Relaxed point defects in InAl2N3 (Cc)

Each is one defect in a periodic cell, named by the atoms that it adds and removes. Nearby atoms may have rearranged, and its site needn't be the most stable one. Unless it was free, the lattice is the bulk crystal's, which may come from another functional.

O in place of one N atom (Al24In12N35O, charge -1), loosely relaxed in r2SCAN:
72
Lattice="6.5523 -4.865 5.2968 6.5523 4.865 5.2968 -3.6642 0 10.4862" pbc="T T T"
Al 1.894 0.84 2.623
N 3.682 0.994 3.157
N 3.634 -2.611 3.338
N 1.12 -0.753 3.356
Al 6.45 -0.872 5.232
In 6.561 -4.006 5.328
Al 3.712 -2.5 5.256
Al 0.969 -0.794 5.252
In 3.76 0.858 5.278
N 2.749 -0.978 5.78
N 5.548 3.873 5.822
N 0.215 0.812 5.939
N 5.434 -2.275 5.994
N 5.807 0.758 5.999
N 2.732 2.619 5.969
In 8.513 -0.688 7.762
Al 0.076 0.801 7.842
Al 5.645 -2.353 7.902
In 2.85 -0.849 7.9
Al 5.636 0.815 7.918
Al 2.837 2.497 7.884
Al 8.412 2.503 7.904
In 5.648 4.02 7.933
N 4.65 -3.863 8.432
N 1.851 0.991 8.403
N 7.373 1.056 8.489
N 1.83 -2.612 8.581
N 7.446 -2.524 8.572
N -0.702 -0.779 8.575
N 4.87 -0.775 8.635
N 4.595 2.256 8.613
N 10.515 -0.795 8.697
Al 1.965 -2.472 10.499
Al 7.527 -2.45 10.506
Al -0.848 -0.823 10.481
Al 4.748 -0.785 10.541
In 1.946 0.869 10.532
Al 4.731 2.384 10.538
In 4.719 -4.004 10.555
Al 10.325 -0.804 10.568
In 7.509 0.855 10.568
N 0.949 -0.978 10.997
N 6.524 -0.975 11.083
N 3.734 3.872 11.054
N 3.726 -2.218 11.232
N -1.609 0.73 11.218
N 0.863 2.638 11.194
N 3.977 0.802 11.271
N 9.532 0.778 11.287
N 6.489 2.63 11.276
Al 3.803 -2.37 13.148
In 0.984 -0.85 13.117
Al 1.004 2.501 13.137
In 6.601 -0.829 13.217
Al 3.825 0.809 13.185
Al 9.416 0.808 13.189
Al 6.594 2.476 13.202
In 3.804 4.028 13.183
N 2.812 -3.862 13.689
N 5.59 -2.636 13.828
N 3.01 -0.781 13.838
N 5.597 0.983 13.782
N 8.644 -0.783 13.905
N 2.777 2.25 13.85
Al 5.676 -2.601 15.733
Al 8.502 -0.779 15.811
Al 2.899 2.383 15.776
In 5.688 0.816 15.993
O 4.376 -1.493 16.127
N 7.86 0.826 16.524
N 4.626 2.698 16.485
Al 7.572 0.802 18.413

O in place of one N atom (Al24In12N35O, atomic moments summing to 0.7 μB), loosely relaxed in r2SCAN:
72
Lattice="6.5523 -4.865 5.2968 6.5523 4.865 5.2968 -3.6642 0 10.4862" pbc="T T T"
Al 1.888 0.82 2.637
N 3.676 0.988 3.164
N 3.643 -2.614 3.355
N 1.121 -0.773 3.36
In 6.541 -4.036 5.313
Al 3.737 -2.493 5.272
Al 0.972 -0.801 5.263
Al 6.486 -0.845 5.256
In 3.761 0.853 5.287
N 2.757 -0.983 5.793
N 5.543 3.864 5.823
N 5.499 -2.268 5.994
N 0.206 0.799 5.962
N 5.812 0.762 6.008
N 2.729 2.614 5.975
Al 5.639 -2.368 7.914
In 2.844 -0.849 7.915
In 8.476 -0.758 7.906
Al 0.064 0.801 7.866
Al 5.636 0.804 7.922
Al 2.838 2.49 7.894
Al 8.424 2.493 7.925
In 5.644 4.012 7.942
N 4.648 -3.873 8.432
N 1.843 0.99 8.415
N 7.398 1.02 8.474
N 1.82 -2.616 8.593
N 7.433 -2.558 8.6
N -0.713 -0.782 8.592
N 4.872 -0.786 8.637
N 4.602 2.246 8.618
N 10.492 -0.798 8.689
Al 1.947 -2.475 10.508
Al 7.518 -2.471 10.538
Al -0.856 -0.8 10.495
Al 4.739 -0.796 10.543
In 1.938 0.863 10.539
Al 4.724 2.376 10.541
In 4.72 -4.014 10.555
Al 10.319 -0.808 10.584
In 7.512 0.86 10.584
N 0.934 -0.98 11.02
N 6.52 -0.981 11.082
N 3.726 3.869 11.054
N 3.708 -2.235 11.236
N -1.638 0.776 11.22
N 0.863 2.638 11.207
N 3.967 0.791 11.273
N 9.543 0.782 11.294
N 6.486 2.624 11.278
Al 3.796 -2.385 13.148
In 0.999 -0.853 13.142
Al 1.005 2.489 13.139
In 6.603 -0.84 13.209
Al 3.82 0.802 13.181
Al 9.411 0.806 13.198
Al 6.591 2.479 13.201
In 3.803 4.014 13.177
N 2.799 -3.878 13.678
N 5.593 0.978 13.768
N 5.571 -2.625 13.859
N 3.033 -0.796 13.866
N 8.639 -0.787 13.908
N 2.773 2.242 13.857
Al 5.683 -2.562 15.755
Al 8.498 -0.795 15.81
Al 2.887 2.377 15.777
In 5.701 0.864 15.929
O 4.542 -1.219 16.206
N 7.797 0.803 16.528
N 4.63 2.675 16.497
Al 7.561 0.802 18.425

O in place of one N atom (Al48In24N71O, charge +1), relaxed in r2SCAN:
144
Lattice="-10.2164 4.865 5.1894 -4.7202 4.865 -10.5399 -7.4217 -9.73 5.2073" pbc="T T T"
Al -8.435 2.49 -7.948
In -5.637 4.01 -7.901
Al -8.421 5.672 -7.937
N -9.434 0.973 -7.415
N -6.671 2.24 -7.219
N -9.195 4.076 -7.222
Al -12.168 -0.809 -5.351
In -12.156 -4.038 -5.327
Al -9.344 -2.519 -5.337
In -9.297 0.938 -5.322
Al -12.15 2.382 -5.346
Al -6.544 2.388 -5.303
Al -9.339 4.081 -5.32
In -12.145 5.721 -5.32
O -10.365 -1.013 -4.819
N -13.141 3.876 -4.823
N -7.557 3.875 -4.785
N -13.15 -2.247 -4.636
N -12.878 0.777 -4.621
N -7.319 0.784 -4.577
N -10.379 2.621 -4.615
N -4.784 2.619 -4.581
N -10.115 5.657 -4.599
N -13.174 7.491 -4.636
Al -10.253 -4.068 -2.695
Al -13.07 -2.377 -2.715
Al -7.473 -2.382 -2.679
In -15.858 -0.848 -2.714
Al -13.053 0.801 -2.715
Al -7.457 0.813 -2.669
Al -15.852 2.485 -2.736
Al -10.261 2.496 -2.692
Al -4.677 2.487 -2.661
In -13.058 4.018 -2.7
In -7.463 4.019 -2.659
Al -15.843 5.668 -2.734
Al -10.257 5.67 -2.694
Al -13.061 7.354 -2.717
In -4.673 -0.853 -2.645
In -10.261 -0.846 -2.597
Al -1.874 0.802 -2.643
N -14.055 -3.877 -2.198
N -8.472 -3.876 -2.166
N -16.859 0.993 -2.212
N -11.256 0.98 -2.199
N -14.06 5.855 -2.201
N -5.675 0.986 -2.147
N -11.027 -5.65 -1.978
N -16.882 -2.618 -2.031
N -11.287 -2.611 -2.012
N -5.709 -2.619 -1.964
N -13.821 -0.787 -1.999
N -8.234 -0.786 -1.967
N -14.081 2.243 -2.02
N -8.496 2.248 -1.979
N -16.613 4.075 -2.015
N -11.027 4.075 -1.979
Al -11.171 -5.667 -0.074
In -13.977 -4.01 -0.073
Al -16.775 -2.482 -0.111
Al -11.185 -2.489 -0.07
Al -19.558 -0.801 -0.128
Al -13.969 -0.801 -0.093
In -16.771 0.854 -0.091
Al -13.982 2.378 -0.098
Al -8.387 2.381 -0.057
Al -16.76 4.06 -0.117
Al -11.172 4.065 -0.075
In -13.972 5.714 -0.078
In -8.384 -4.015 -0.041
Al -5.598 -2.488 -0.042
Al -8.375 -0.8 -0.045
Al -2.793 -0.806 -0.019
In -11.181 0.862 -0.046
In -5.584 0.857 -0.021
N -17.774 -0.98 0.406
N -12.179 -0.983 0.431
N -14.983 3.875 0.421
N -9.384 -5.851 0.461
N -6.59 -0.983 0.47
N -1.009 -0.995 0.516
N -9.387 3.878 0.454
N -11.943 -4.076 0.64
N -15.005 -2.242 0.607
N -9.415 -2.244 0.639
N -20.339 0.804 0.589
N -14.745 0.791 0.624
N -17.833 2.641 0.587
N -12.213 2.622 0.621
N -11.945 5.652 0.644
N -6.354 -4.077 0.684
N -3.83 -2.251 0.679
N -9.149 0.79 0.661
N -3.553 0.791 0.698
N -6.618 2.622 0.661
Al -12.086 -4.061 2.547
Al -14.894 -2.375 2.528
In -17.682 -0.856 2.531
Al -14.886 0.803 2.529
Al -12.103 2.488 2.546
In -9.302 -5.72 2.581
Al -6.502 -4.06 2.582
Al -9.305 -2.376 2.562
In -12.096 -0.853 2.561
In -6.507 -0.845 2.596
Al -9.295 0.804 2.569
Al -6.51 2.49 2.581
In -9.301 4.008 2.576
N -15.892 -3.876 3.042
N -10.297 -3.88 3.078
N -13.1 0.987 3.056
N -7.509 0.99 3.096
N -18.715 -2.621 3.213
N -13.123 -2.621 3.245
N -10.327 -7.484 3.266
N -12.854 -5.653 3.266
N -7.252 -5.657 3.317
N -7.532 -2.619 3.28
N -15.654 -0.787 3.251
N -10.065 -0.79 3.282
N -10.334 2.245 3.264
N -12.862 4.077 3.266
Al -18.607 -2.489 5.131
Al -10.219 -7.351 5.183
Al -13.002 -5.666 5.171
In -15.805 -4.014 5.166
In -10.215 -4.014 5.2
Al -13.015 -2.488 5.164
Al -15.799 -0.803 5.153
Al -10.208 -0.804 5.186
In -13.007 0.852 5.178
Al -10.223 2.375 5.184
N -11.211 -5.85 5.702
N -14.012 -0.987 5.681
N -13.775 -4.074 5.89
N -16.837 -2.244 5.854
N -11.242 -2.25 5.885
N -10.979 0.786 5.903
Al -13.922 -4.06 7.792
Al -16.731 -2.384 7.765
In -13.912 -0.857 7.793
N -17.725 -3.881 8.285
N -14.693 -5.648 8.509
N -14.964 -2.605 8.502

O in place of one N atom (Al24In12N35O, charge +1), loosely relaxed in HSE06:
72
Lattice="6.5523 -4.865 5.2968 6.5523 4.865 5.2968 -3.6642 0 10.4862" pbc="T T T"
Al 1.89 0.794 2.643
N 3.678 0.978 3.173
N 3.652 -2.614 3.355
N 1.112 -0.793 3.353
In 6.543 -4.03 5.302
Al 3.753 -2.482 5.277
Al 0.972 -0.802 5.264
Al 6.523 -0.812 5.28
In 3.762 0.851 5.294
N 2.763 -0.978 5.797
N 5.552 3.877 5.81
N 5.545 -2.254 5.993
N 0.191 0.791 5.976
N 5.811 0.775 6.008
N 2.731 2.61 5.971
Al 5.626 -2.383 7.917
In 2.839 -0.848 7.917
Al 0.054 0.801 7.883
Al 5.64 0.796 7.917
Al 2.84 2.483 7.896
Al 8.433 2.49 7.939
In 5.637 4.01 7.934
In 8.433 -0.852 8.034
N 4.64 -3.887 8.429
N 1.838 0.986 8.419
N 7.442 0.97 8.432
N 1.813 -2.615 8.6
N 7.412 -2.609 8.617
N -0.725 -0.791 8.598
N 4.868 -0.794 8.629
N 4.616 2.245 8.611
N 10.455 -0.793 8.66
In 4.719 -4.016 10.548
Al 1.928 -2.475 10.516
Al -0.858 -0.789 10.502
Al 4.726 -0.805 10.536
In 1.926 0.86 10.534
Al 4.711 2.378 10.532
Al 7.508 -2.488 10.561
Al 10.318 -0.807 10.585
In 7.518 0.863 10.575
N 0.926 -0.975 11.043
N 6.519 -0.975 11.063
N 3.715 3.882 11.05
N 3.692 -2.253 11.238
N -1.648 0.803 11.22
N 0.866 2.633 11.217
N 3.948 0.788 11.256
N 9.546 0.789 11.287
N 6.485 2.612 11.252
Al 1.006 2.479 13.14
Al 3.798 -2.389 13.152
In 1.017 -0.853 13.161
In 6.613 -0.856 13.178
Al 3.808 0.801 13.157
Al 9.403 0.803 13.196
Al 6.597 2.489 13.172
In 3.806 4.008 13.166
N 2.805 -3.89 13.673
N 5.596 0.968 13.701
N 5.568 -2.602 13.887
N 3.055 -0.798 13.891
N 8.627 -0.791 13.907
N 2.777 2.248 13.855
Al 5.689 -2.519 15.779
Al 8.485 -0.805 15.809
In 5.733 0.942 15.788
Al 2.879 2.379 15.773
O 4.668 -1.006 16.299
N 7.701 0.784 16.536
N 4.652 2.618 16.5
Al 7.571 0.805 18.444

O in place of one N atom (Al24In12N35O, atomic moments summing to 0.6 μB), relaxed in HSE06:
72
Lattice="6.5523 -4.865 5.2968 6.5523 4.865 5.2968 -3.6642 0 10.4862" pbc="T T T"
Al 1.886 0.821 2.636
N 3.676 0.979 3.168
N 3.646 -2.61 3.349
N 1.116 -0.775 3.36
In 6.55 -4.027 5.316
Al 3.737 -2.492 5.269
Al 0.972 -0.802 5.264
Al 6.493 -0.847 5.259
In 3.765 0.854 5.287
N 2.761 -0.976 5.792
N 5.546 3.874 5.822
N 5.497 -2.27 5.993
N 0.204 0.8 5.96
N 5.81 0.763 6.008
N 2.732 2.606 5.975
Al 5.64 -2.373 7.913
In 2.845 -0.851 7.91
In 8.476 -0.767 7.909
Al 0.062 0.8 7.865
Al 5.634 0.803 7.923
Al 2.837 2.484 7.896
Al 8.421 2.491 7.924
In 5.645 4.011 7.94
N 4.647 -3.88 8.435
N 1.843 0.981 8.418
N 7.402 1.009 8.471
N 1.825 -2.611 8.593
N 7.435 -2.554 8.601
N -0.714 -0.789 8.588
N 4.868 -0.79 8.634
N 4.606 2.252 8.618
N 10.484 -0.799 8.682
Al 1.946 -2.473 10.509
Al 7.516 -2.466 10.54
Al -0.86 -0.803 10.493
Al 4.738 -0.798 10.544
In 1.938 0.865 10.54
Al 4.719 2.382 10.543
In 4.722 -4.009 10.556
Al 10.317 -0.812 10.581
In 7.517 0.859 10.583
N 0.934 -0.974 11.021
N 6.522 -0.97 11.085
N 3.726 3.882 11.056
N 3.709 -2.239 11.238
N -1.635 0.773 11.219
N 0.864 2.631 11.207
N 3.963 0.793 11.27
N 9.542 0.783 11.289
N 6.487 2.615 11.273
In 1.001 -0.852 13.14
Al 1.002 2.484 13.141
Al 3.801 -2.386 13.153
In 6.606 -0.842 13.209
Al 3.814 0.803 13.182
Al 9.409 0.804 13.196
Al 6.594 2.474 13.198
In 3.806 4.017 13.178
N 2.806 -3.883 13.685
N 5.594 0.969 13.764
N 5.58 -2.619 13.861
N 3.027 -0.797 13.866
N 8.636 -0.791 13.907
N 2.776 2.253 13.855
Al 5.676 -2.557 15.76
Al 8.494 -0.795 15.811
Al 2.886 2.381 15.777
In 5.708 0.875 15.913
O 4.54 -1.222 16.219
N 7.787 0.805 16.527
N 4.635 2.664 16.494
Al 7.567 0.801 18.428

O in place of one N atom (Al24In12N35O, charge -1), relaxed in HSE06:
72
Lattice="6.5523 -4.865 5.2968 6.5523 4.865 5.2968 -3.6642 0 10.4862" pbc="T T T"
Al 1.894 0.842 2.622
N 3.685 0.987 3.16
N 3.636 -2.609 3.334
N 1.116 -0.753 3.354
Al 6.452 -0.871 5.234
In 6.566 -3.999 5.329
Al 3.712 -2.498 5.255
Al 0.969 -0.793 5.252
In 3.761 0.86 5.277
N 2.752 -0.971 5.781
N 5.553 3.882 5.824
N 0.21 0.814 5.936
N 5.433 -2.277 5.993
N 5.801 0.762 6
N 2.736 2.614 5.967
In 8.517 -0.681 7.752
Al 0.076 0.8 7.841
Al 5.648 -2.354 7.903
In 2.85 -0.851 7.897
Al 5.637 0.815 7.922
Al 2.836 2.495 7.885
Al 8.409 2.501 7.904
In 5.649 4.019 7.934
N 4.655 -3.868 8.435
N 1.854 0.984 8.406
N 7.378 1.047 8.489
N 1.833 -2.609 8.581
N 7.454 -2.512 8.566
N -0.707 -0.782 8.573
N 4.864 -0.776 8.635
N 4.597 2.262 8.614
N 10.506 -0.797 8.693
Al 1.964 -2.472 10.5
Al 7.527 -2.446 10.503
Al -0.85 -0.824 10.481
Al 4.748 -0.786 10.545
In 1.945 0.871 10.531
Al 4.729 2.388 10.54
In 4.719 -4.001 10.554
Al 10.326 -0.805 10.567
In 7.509 0.856 10.568
N 0.951 -0.973 10.999
N 6.527 -0.968 11.087
N 3.736 3.881 11.057
N 3.727 -2.222 11.235
N -1.609 0.728 11.216
N 0.867 2.633 11.193
N 3.97 0.803 11.271
N 9.527 0.779 11.284
N 6.492 2.625 11.277
In 0.983 -0.851 13.115
Al 1.003 2.5 13.138
Al 3.803 -2.371 13.154
In 6.602 -0.832 13.216
Al 3.824 0.809 13.19
Al 9.418 0.808 13.188
Al 6.592 2.471 13.204
In 3.805 4.028 13.18
N 2.815 -3.869 13.695
N 5.596 -2.632 13.827
N 3 -0.781 13.836
N 5.599 0.974 13.792
N 2.781 2.258 13.85
N 8.638 -0.784 13.901
Al 5.672 -2.599 15.734
Al 8.502 -0.778 15.81
Al 2.899 2.386 15.776
In 5.689 0.815 15.994
O 4.368 -1.502 16.125
N 7.849 0.826 16.52
N 4.633 2.687 16.481
Al 7.575 0.799 18.415
